Relaxed surfaces of CsPd4S2 (Cmmm)

Miller indices refer to the conventional cell with roughly a = 4.0 Å, b = 16.8 Å, c = 4.0 Å. A slab's termination, or an adsorbate's site, needn't be the most stable one. Unless it was free, the lattice is the bulk crystal's, which may come from another functional.

A (010) slab (4 Cs, 16 Pd and 8 S atoms), relaxed in r2SCAN:
28
Lattice="5.7761 0 0 -0.0124 5.7761 0 0 0 33.8265" pbc="T T F"
Cs 0 0 8.549
S 2.888 0 10.372
S -0.006 2.888 10.372
Pd 4.322 1.451 11.531
Pd 1.442 4.325 11.531
Pd 1.445 1.448 11.603
Pd 4.318 4.328 11.603
Pd 2.888 0 13.517
Pd -0.006 2.888 13.517
Pd 0 0 13.565
Pd 2.882 2.888 13.617
S 1.43 1.433 14.731
S 4.334 4.343 14.731
Cs 4.328 1.445 16.913
Cs 1.435 4.331 16.913
S 1.43 1.433 19.096
S 4.334 4.343 19.096
Pd 2.882 2.888 20.209
Pd 0 0 20.262
Pd 2.888 0 20.309
Pd -0.006 2.888 20.309
Pd 1.445 1.448 22.223
Pd 4.318 4.328 22.223
Pd 4.322 1.451 22.295
Pd 1.442 4.325 22.295
S 2.888 0 23.454
S -0.006 2.888 23.454
Cs 0 0 25.277

A (201) slab (6 Cs, 24 Pd and 12 S atoms), relaxed in r2SCAN:
42
Lattice="9.127 0 0 -4.5635 8.7232 0 0 0 27.3464" pbc="T T F"
S -1.927 6.18 8.242
Pd -1.527 3.905 8.479
Cs 1.302 8.377 8.667
S 2.901 5.204 9.09
Pd 5.294 5.278 9.163
Pd 1.087 3.687 9.371
S -0.736 2.226 9.866
Pd 3.725 3.437 10.346
Pd -0.884 5.634 10.3
Cs 1.839 0.054 10.585
Pd 6.426 3.217 10.869
Pd 2.068 5.518 11.263
S 4.654 1.983 11.85
Pd 0.028 3.451 11.92
Pd 4.747 5.39 11.897
S 0.18 6.691 11.974
Cs 7.423 0.059 12.692
Pd -1.748 5.472 12.848
Pd 2.803 3.176 12.934
Pd 5.515 3.374 13.605
S 0.88 2.133 13.667
Pd 0.896 5.35 13.742
S 5.531 6.59 13.679
Pd 3.607 5.547 14.412
Pd -0.968 3.251 14.498
Cs -1.012 8.664 14.654
S 6.231 2.033 15.372
Pd 1.664 3.333 15.449
Pd -2.745 5.272 15.427
S 1.757 6.74 15.497
Pd 4.343 3.205 16.084
Pd -0.016 5.506 16.477
Cs 4.572 8.669 16.761
Pd 7.295 3.089 17.047
Pd 2.686 5.286 17.001
S -1.98 6.497 17.481
Pd 5.324 5.036 17.976
Pd 1.117 3.446 18.184
S 3.51 3.519 18.256
Cs 5.109 0.346 18.679
Pd -1.189 4.818 18.868
S -0.789 2.543 19.104

A (041) slab (4 Cs, 16 Pd and 8 S atoms), relaxed in r2SCAN:
28
Lattice="4.0887 0 0 -2.0444 11.9448 0 0 0 26.9819" pbc="T T F"
Pd 0 1.145 8.468
Pd 0 3.829 8.573
S 2.044 0.242 8.77
Cs 2.044 8.992 8.933
S 0 6.052 9.023
Pd 2.044 2.321 9.856
Pd 2.044 5.217 9.903
Pd 0 3.8 11.317
Pd 0 6.661 11.286
S 0 8.905 11.937
Cs 2.044 11.89 11.934
S 2.044 2.996 12.131
Pd 2.044 5.239 12.755
Pd 2.044 8.046 12.811
Pd 0 6.686 14.171
Pd 0 9.493 14.227
S 0 11.736 14.85
Cs 0 2.842 15.047
S 2.044 5.826 15.045
Pd 2.044 8.071 15.696
Pd 2.044 10.932 15.665
Pd 2.044 0.466 17.125
Pd 0 9.515 17.079
Cs 0 5.74 18.049
S 2.044 8.68 17.959
S 2.044 2.545 18.212
Pd 2.044 10.903 18.409
Pd 0 1.642 18.513

A (261) slab (7 Cs, 28 Pd and 14 S atoms), relaxed in r2SCAN:
49
Lattice="9.127 0 0 2.7475 10.3034 0 0 0 26.6901" pbc="T T F"
Cs 3.17 5.195 8.186
S 5.417 7.979 8.304
S 10.551 9.145 8.523
Pd 8.409 1.084 8.588
Pd 3.69 9.302 8.879
S 9.351 3.136 9.027
Pd 1.984 1.613 9.247
Pd 6.317 9.685 9.544
Cs 8.206 6.39 9.765
Pd 4.639 1.925 9.983
Pd 9.27 10.21 10.141
Pd 7.345 2.681 10.453
S 5.465 4.002 10.579
Pd 9.19 0.436 11.06
Pd 0.883 3.069 11.335
S 7.462 9.724 11.498
Cs 4.546 7.372 11.733
Pd 2.815 0.826 11.834
Pd 3.63 3.604 11.981
S 1.81 5.062 12.039
Pd 5.549 1.394 12.484
Pd 6.42 3.993 12.777
S 0.924 0.333 13.188
Pd 8.212 1.803 13.216
Cs 10.043 8.358 13.345
Pd 9.126 4.61 13.474
S 7.287 6.08 13.502
Pd 1.791 2.419 13.913
Pd 2.662 5.019 14.206
S 6.401 1.351 14.651
Pd 4.581 2.809 14.709
Pd 5.396 5.587 14.856
Cs 6.413 9.344 14.957
S 3.496 6.992 15.192
Pd 7.328 3.344 15.355
Pd 8.148 5.977 15.63
S 2.746 2.41 16.111
Pd 9.993 3.732 16.237
Pd 10.815 6.506 16.549
Pd 3.572 4.488 16.707
Cs 9.132 0.023 16.925
Pd 4.642 7.031 17.146
Pd 6.228 4.8 17.443
S 7.988 3.277 17.663
Pd 7.269 7.414 17.812
Pd 8.929 5.328 18.102
S 9.535 7.571 18.167
S 5.542 8.737 18.386
Cs 5.041 1.217 18.504

A (021) slab (8 Cs, 32 Pd and 16 S atoms), relaxed in r2SCAN:
56
Lattice="8.1774 0 0 -2.0444 9.6302 0 0 0 31.1628" pbc="T T F"
Cs 6.136 9.585 8.154
S 2.044 3.082 8.829
S 6.133 3.082 8.83
Pd 4.088 4.023 8.796
Pd 0 3.995 8.914
Pd -0.001 6.515 9.769
Pd 4.087 6.516 9.757
Pd 6.099 4.658 10.539
Pd 2.078 4.644 10.551
S -0.012 8.47 10.919
S 4.099 8.465 10.912
Pd 2.045 7.381 11.485
Pd 6.131 7.369 11.481
Cs 4.09 1.613 11.592
Cs -0.001 1.702 11.868
Pd 0.001 5.582 12.36
Pd 4.087 5.588 12.379
S 2.038 4.551 12.915
S 6.138 4.552 12.908
Pd 0.002 8.31 13.264
Pd 4.087 8.318 13.26
Pd 2.047 6.497 14.191
Pd 6.13 6.494 14.191
S 2.046 0.575 14.624
S 6.131 0.577 14.624
Pd 2.045 9.136 15.161
Pd 6.133 9.134 15.162
Cs 4.09 3.433 15.542
Cs -0.001 3.481 15.621
Pd -0.001 7.408 16.002
Pd 4.089 7.41 16.001
S 2.042 6.34 16.538
S 6.135 6.337 16.539
Pd 2.042 0.417 16.972
Pd 6.136 0.42 16.972
Pd 2.043 8.234 17.899
Pd 6.135 8.226 17.903
S 2.05 2.363 18.247
S 6.128 2.362 18.255
Pd 0.002 1.326 18.784
Pd 4.088 1.333 18.803
Cs 4.09 5.212 19.295
Cs -0.001 5.301 19.571
Pd 0 9.163 19.678
Pd 4.091 9.176 19.682
S 2.057 8.074 20.244
S 6.123 8.079 20.251
Pd 2.011 2.27 20.612
Pd 6.167 2.257 20.624
Pd 0.002 0.398 21.406
Pd 4.089 0.399 21.394
Pd 4.088 2.919 22.248
S 2.044 3.832 22.334
S 6.133 3.832 22.333
Pd 0 2.891 22.367
Cs 4.086 6.959 23.009

A (130) slab (4 Cs, 16 Pd and 8 S atoms), relaxed in r2SCAN:
28
Lattice="4.08 0 0 0 10.6635 0 0 0 29.195" pbc="T T F"
Pd 2.04 9.967 8.708
S 2.04 1.667 9.119
S 2.04 7.687 9.134
Cs 0 4.739 9.347
Pd 0 0.755 9.799
Pd 0 8.569 9.932
Pd 2.04 10.256 11.309
Pd 2.04 7.497 11.569
S 2.04 5.324 12.451
Cs 0 2.384 12.844
Pd 0 9.137 12.846
Pd 0 6.249 13.12
S 2.04 10.083 13.571
Pd 2.04 7.856 14.367
Pd 2.04 5.159 14.828
S 2.04 2.932 15.624
Pd 0 6.766 16.075
Pd 0 3.878 16.349
Cs 0 10.631 16.351
S 2.04 7.691 16.744
Pd 2.04 5.518 17.626
Pd 2.04 2.759 17.886
Pd 0 4.446 19.263
Pd 0 1.596 19.396
Cs 0 8.276 19.848
S 2.04 0.685 20.076
S 2.04 5.328 20.061
Pd 2.04 3.048 20.487

A (172) slab (7 Cs, 28 Pd and 14 S atoms), relaxed in r2SCAN:
49
Lattice="9.1387 0 0 3.6664 10.8126 0 0 0 26.3292" pbc="T T F"
S 2.889 2.835 7.938
Cs 9.545 5.635 8.34
Pd 1.187 1.558 8.681
Pd 5.64 9.843 8.745
Pd 3.828 1.139 9.131
S 6.487 7.802 9.266
S 8.215 1.857 9.4
Pd 8.257 9.306 9.525
Cs 5.471 4.463 9.856
Pd 6.433 0.528 9.96
Pd 10.93 8.739 10.112
Pd 9.097 0.07 10.616
S 2.744 6.742 10.691
Pd 4.57 8.213 10.737
S 4.585 0.895 11.278
Pd 6.347 10.3 11.344
Pd 7.26 7.557 11.474
Cs 1.845 3.289 11.595
S 8.217 5.537 12.085
Pd 9.128 9.732 12.083
Pd 10.044 7.069 12.177
Pd 11.884 9.198 12.708
Pd 3.674 6.525 12.839
S 4.592 10.633 12.818
Cs 7.317 2.157 13.165
S 4.57 4.494 13.511
Pd 5.488 8.602 13.49
Pd 6.417 5.929 13.622
Pd 9.173 5.395 14.246
Pd 8.257 8.058 14.152
S 10.084 9.59 14.244
Cs 3.65 1.025 14.734
Pd 11.041 7.57 14.855
Pd 2.815 4.827 14.985
S 10.049 3.419 15.051
Pd 4.592 6.914 15.592
S 6.419 8.385 15.638
Pd 5.537 4.244 15.713
Pd 7.371 6.388 16.217
Pd 8.202 3.787 16.369
Cs 3.691 10.664 16.473
Pd 10.044 5.821 16.804
S 6.42 2.457 16.929
S 2.675 7.325 17.063
Pd 1.667 3.175 17.199
Pd 4.309 2.756 17.648
Pd 3.522 5.284 17.584
Cs 8.756 9.491 17.989
S 2.606 1.479 18.392

A (131) slab (4 Cs, 16 Pd and 8 S atoms), relaxed in r2SCAN:
28
Lattice="5.7761 0 0 -1.4347 9.7397 0 0 0 26.0865" pbc="T T F"
S 2.88 0.353 7.997
Cs -0.01 2.707 8.507
Pd 2.889 8.764 9.135
Pd 0.059 8.765 9.235
Pd 1.403 6.371 9.53
Pd 4.325 6.463 9.6
S 2.885 4.683 9.983
S 4.322 9.032 10.901
Cs 2.9 1.365 11.599
Pd -0.015 7.431 11.738
Pd 2.843 7.413 11.732
Pd 4.318 4.891 11.881
Pd 1.463 4.982 11.948
S 0.013 3.205 12.52
S 1.446 7.82 13.567
Pd -0.003 6.042 14.139
Pd 2.918 6.133 14.205
Pd 1.474 3.593 14.349
Pd 4.392 3.611 14.354
Cs 4.335 9.659 14.488
S 2.914 1.992 15.186
S 4.351 6.341 16.103
Pd 2.91 4.561 16.487
Pd 0.057 4.653 16.557
Pd 1.401 2.259 16.852
Pd 4.347 2.26 16.952
Cs 1.47 8.318 17.58
S 0.015 0.932 18.089

A (133) slab (13 Cs, 52 Pd and 26 S atoms), relaxed in r2SCAN:
91
Lattice="10.6635 0 0 3.6086 10.8321 0 0 0 32.446" pbc="T T F"
S 4.296 4.278 7.976
Cs 10.934 0.972 8.114
Pd 3.276 6.306 8.515
Pd 6.037 2.849 8.67
Pd 3.339 2.443 9.069
S 9.498 8.519 9.076
S 13.372 8.512 9.139
Pd 11.386 7.118 9.301
Cs 8.613 4.814 9.539
Pd 11.431 9.86 9.5
S 7.275 1.249 9.834
Pd 8.865 10.681 9.799
Pd 1.765 4.623 10.015
S 3.048 0.458 10.253
Pd 4.583 4.767 10.286
Cs 6.23 7.904 10.781
Pd 2.843 7.172 11.068
Pd 5.663 2.134 11.328
Pd 9.747 7.9 11.292
S 11.235 3.53 11.584
Pd 2.538 2.328 11.681
Pd 10.45 10.571 12.224
S 5.524 4.223 12.267
Cs 14.195 10.764 12.256
Pd 4 0.13 12.43
Pd 11.223 5.744 12.421
Pd 3.372 5.12 12.705
S 9.037 6.496 12.989
S 3.017 7.397 13.328
Pd 11.507 8.271 13.514
Pd 4.388 2.778 13.701
Cs 8.387 3.073 13.686
Pd 8.745 8.756 13.761
Pd 1.401 3.429 13.863
S 6.593 9.685 14.126
S 11.277 10.437 14.394
Pd 5.516 0.491 14.764
Pd 2.005 6.012 14.912
Pd 2.725 1.015 14.993
Cs 6.018 6.276 14.996
Pd 9.952 6.53 15.104
S 11.264 1.94 15.433
S 5.369 2.641 15.84
Pd 3.205 3.641 16.058
Pd 10.355 9.137 16.16
Cs 3.609 9.295 16.223
Pd 7.526 9.454 16.286
Pd 11.067 4.118 16.388
S 8.903 5.117 16.606
S 3.008 5.818 17.013
Pd 4.32 1.229 17.342
Cs 8.254 1.483 17.45
Pd 1.604 1.747 17.534
Pd 11.547 6.744 17.453
Pd 8.756 7.268 17.682
S 6.604 8.153 18.052
S 11.288 8.906 18.32
Pd 2.208 4.33 18.582
Pd 9.884 4.981 18.745
Pd 9.136 9.835 18.685
Cs 5.885 4.686 18.76
Pd 6.373 10.32 18.932
S 0.592 0.362 19.118
S 5.236 1.263 19.457
Pd 10.9 2.638 19.741
Pd 3.049 2.014 20.025
Pd 10.272 7.629 20.016
S 8.748 3.535 20.179
Cs 3.685 7.827 20.19
Pd 7.43 8.02 20.222
Pd 11.734 5.43 20.765
S 3.037 4.229 20.862
Pd 8.609 5.625 21.118
Pd 8.134 10.691 21.154
Pd 0.765 0.587 21.378
Cs 11.651 10.687 21.665
Pd 9.689 2.992 22.16
S 11.224 7.3 22.193
Pd 1.844 3.135 22.431
S 6.997 6.509 22.612
Pd 9.016 7.91 22.647
Cs 5.659 2.945 22.907
Pd 6.45 8.731 22.946
Pd 2.886 0.641 23.145
S 4.509 10.078 23.307
Pd 10.933 5.316 23.377
S 8.383 10.072 23.37
Pd 8.235 4.91 23.776
Pd 10.996 1.453 23.931
Cs 3.338 6.787 24.332
S 9.976 3.481 24.47

A (061) slab (10 Cs, 40 Pd and 20 S atoms), relaxed in r2SCAN:
70
Lattice="8.1774 0 0 -2.0444 15.0303 0 0 0 28.2196" pbc="T T F"
Cs 6.133 14.537 8.2
Pd -0.02 9.675 8.788
Pd 4.109 9.675 8.789
S 0.012 11.931 8.848
S 4.077 11.932 8.848
Pd -0.003 7.036 9.28
Pd 4.091 7.035 9.26
S 2.046 6.197 9.693
S 6.131 6.182 9.688
Pd 2.044 11.296 9.841
Pd 6.133 11.304 9.859
Pd 2.047 8.467 10.347
Pd 6.13 8.446 10.381
Cs 4.089 3.235 10.563
Cs 0 3.326 10.654
Pd 0.008 13.022 10.914
Pd 4.081 13.019 10.918
S 2.033 0.329 11.098
S 6.144 0.324 11.095
Pd 0.003 10.172 11.465
Pd 4.086 10.173 11.468
Pd 2.044 14.719 12.14
Pd 6.133 14.728 12.154
S 2.043 9.608 12.461
S 6.135 9.621 12.469
Pd 2.043 11.931 12.603
Pd 6.135 11.945 12.596
Cs 0.001 6.617 12.91
Cs 4.088 6.589 12.888
Pd 2.055 1.395 13.218
Pd 6.122 1.394 13.213
S 2.045 3.715 13.499
S 6.133 3.713 13.501
Pd 0.001 13.658 13.747
Pd 4.087 13.664 13.753
Pd 0.001 2.949 14.467
Pd 4.087 2.954 14.472
S 2.044 12.897 14.72
S 6.133 12.899 14.718
Pd 0.011 0.188 15.006
Pd 4.078 0.187 15.002
Cs 0.001 10.023 15.332
Cs 4.088 9.996 15.309
Pd 2.046 4.682 15.617
Pd 6.131 4.668 15.624
S 2.046 7.005 15.759
S 6.132 6.991 15.751
Pd 2.044 1.894 16.08
Pd 6.134 1.884 16.066
Pd 0.003 6.44 16.751
Pd 4.086 6.441 16.755
S -0.011 1.258 17.125
S 4.1 1.254 17.121
Pd 0.008 3.594 17.302
Pd 4.08 3.591 17.305
Cs 4.089 13.286 17.566
Cs 0 13.377 17.657
Pd 6.136 8.166 17.839
Pd 2.041 8.146 17.873
Pd 2.045 5.316 18.379
Pd 6.133 5.308 18.36
S 2.043 10.415 18.526
S 6.135 10.43 18.531
Pd 4.091 9.576 18.94
Pd -0.002 9.578 18.959
S 0.012 4.681 19.371
S 4.077 4.681 19.372
Pd -0.02 6.937 19.43
Pd 4.109 6.938 19.432
Cs 6.133 2.075 20.02

A (111) slab (4 Cs, 16 Pd and 8 S atoms), relaxed in r2SCAN:
28
Lattice="5.7761 0 0 1.4471 8.842 0 0 0 26.6876" pbc="T T F"
Pd 4.232 3.876 8.327
Cs 1.575 8.629 8.344
S 4.48 6.15 8.451
Pd 1.382 3.366 8.631
S 3.159 1.974 9.014
Pd 5.812 5.274 10.089
Pd 2.902 5.424 10.099
Pd 4.269 2.939 10.957
Pd 1.442 3.193 11.235
S 1.431 6.295 11.64
Cs 4.336 8.424 11.741
S 5.762 1.669 12.194
Pd 2.904 4.898 12.81
Pd 5.748 4.83 12.883
Pd 4.345 2.597 13.805
Pd 1.412 2.529 13.878
S 4.331 5.758 14.493
Cs 1.427 7.845 14.946
S 2.886 1.132 15.047
Pd 2.875 4.234 15.453
Pd 5.824 4.488 15.73
Pd 1.415 2.003 16.589
Pd 4.281 2.153 16.599
S 1.157 5.453 17.673
Pd 2.935 4.061 18.056
S 5.613 1.277 18.236
Cs 4.188 7.64 18.344
Pd 5.861 3.551 18.36

A (121) slab (8 Cs, 32 Pd and 16 S atoms), relaxed in r2SCAN:
56
Lattice="5.7761 0 0 0.0124 18.3778 0 0 0 27.3514" pbc="T T F"
S 4.336 8.059 7.961
Cs 1.541 10.487 8.044
Pd 5.676 14.596 8.748
Pd 2.82 14.004 8.972
S 4.62 12.601 9.111
S 0.144 16.818 9.286
Pd 0.005 7.021 9.36
Pd 2.952 7.035 9.456
Cs 2.905 0.958 9.649
Pd 4.293 4.705 10.079
Pd 1.442 4.805 10.14
Pd 1.477 15.646 10.731
S 5.773 3.095 10.773
Pd 4.336 15.793 10.755
S 1.437 7.563 11.067
Pd 5.727 13.205 11.183
Cs 4.337 9.773 11.407
Pd 2.897 13.407 11.512
Pd 2.869 6.083 12.112
Pd 5.727 6.07 12.107
S 1.441 11.736 12.191
S 2.882 16.381 12.432
Pd 1.428 3.585 12.618
Pd 4.347 3.684 12.669
Cs 0.015 0.043 12.849
Pd 4.367 14.817 13.348
Pd 1.432 14.732 13.416
S 2.898 2.008 13.49
S 4.326 6.727 13.861
Pd 0.028 12.381 13.936
Pd 2.868 12.296 14.004
Cs 1.432 8.692 14.503
Pd 2.877 5.051 14.683
Pd 0.019 5.15 14.733
S 4.354 10.732 14.919
Pd 1.497 2.665 15.245
Pd 4.354 2.653 15.239
S 0.018 15.376 15.16
Pd 4.338 13.706 15.839
Cs 2.899 17.34 15.945
Pd 1.509 13.908 16.168
S 0.01 1.172 16.285
S 1.45 5.64 16.578
Pd 2.9 11.32 16.596
Pd 5.759 11.467 16.62
Pd 0.006 3.93 17.212
Pd 2.93 4.03 17.272
Cs 4.318 7.777 17.702
Pd 4.271 1.7 17.895
Pd 1.442 1.714 17.992
S 1.316 10.295 18.065
S 2.616 14.512 18.241
Pd 4.415 13.108 18.379
Pd 1.56 12.517 18.603
Cs 5.695 16.626 19.307
S 2.887 0.677 19.39
